Relaxed structures from a DFT study of the aqueous cleavage of the Si-O bond of Si(OH)2-O in the ring Si(OH)2O(SiH2O) (a cluster model of strained SiO2) by HF; 3 further explicit waters

They can include metastable forms and fragments. Learned potentials proposed many of the starting structures.

The reactants' complex (1 F, 11 H, 7 O and 2 Si atoms, singlet), relaxed in B3LYP-D4 in a continuum of water:
21
pbc="F F F"
O 1.352 0.645 0.629
Si 1.223 -0.137 -0.772
O 0.491 0.692 -1.936
O 2.679 -0.823 -1.235
Si 2.083 -2.391 -1.063
O 0.603 -1.711 -0.611
F -2.47 -0.02 1.551
O -0.782 2.094 1.318
O -0.739 2.936 -1.305
O -1.407 -2.149 1.14
H 0.613 1.24 0.939
H 0.019 1.559 -1.741
H 2.728 -3.147 0.023
H 2.018 -3.133 -2.332
H -2.004 -0.917 1.38
H -1.455 1.394 1.481
H -0.774 2.655 2.109
H -0.879 2.777 -0.343
H -1.627 2.996 -1.689
H -1.018 -2.501 1.957
H -0.654 -2.057 0.501

The products' complex (1 F, 11 H, 7 O and 2 Si atoms, singlet), relaxed in B3LYP-D4 in a continuum of water:
21
pbc="F F F"
O -0.932 2.494 -0.025
Si 0.167 2.03 1.07
O 1.674 1.881 0.503
O -0.302 0.703 1.878
Si -1.138 -0.712 1.873
O -1.184 -1.355 0.357
F 0.241 3.222 2.143
O 1.953 0.181 -1.518
O -1.78 0.533 -1.637
O 1.127 -2.331 -0.633
H 1.677 -0.723 -1.239
H 1.817 1.245 -0.258
H -2.539 -0.452 2.255
H -0.451 -1.622 2.812
H -1.267 1.816 -0.678
H 1.714 -2.709 0.043
H 1.332 0.425 -2.222
H -1.628 -0.234 -1.04
H -0.354 -1.768 -0.001
H 1.039 -3.024 -1.308
H -1.167 0.401 -2.376

An intermediate (1 F, 11 H, 7 O and 2 Si atoms, singlet), relaxed in B3LYP-D4 in a continuum of water:
21
pbc="F F F"
O 1.121 1.373 -0.748
Si -0.108 1.535 0.379
O 0.015 0.645 1.793
O -1.554 2.357 -0.011
Si -2.351 1.076 -0.718
O -1.032 0.132 -0.424
F 0.57 2.921 1.069
O 2.114 -1.022 -1.627
O 0.493 -2.047 1.93
O 0.006 -2.105 -0.604
H 1.806 -0.113 -1.379
H 0.463 1.112 2.515
H -2.646 1.291 -2.15
H -3.571 0.672 0.013
H 1.834 2.022 -0.646
H 0.878 -1.829 -1.054
H 2.151 -1.029 -2.596
H 0.291 -1.078 1.976
H -0.176 -2.48 2.484
H -0.529 -1.19 -0.582
H 0.224 -2.244 0.383
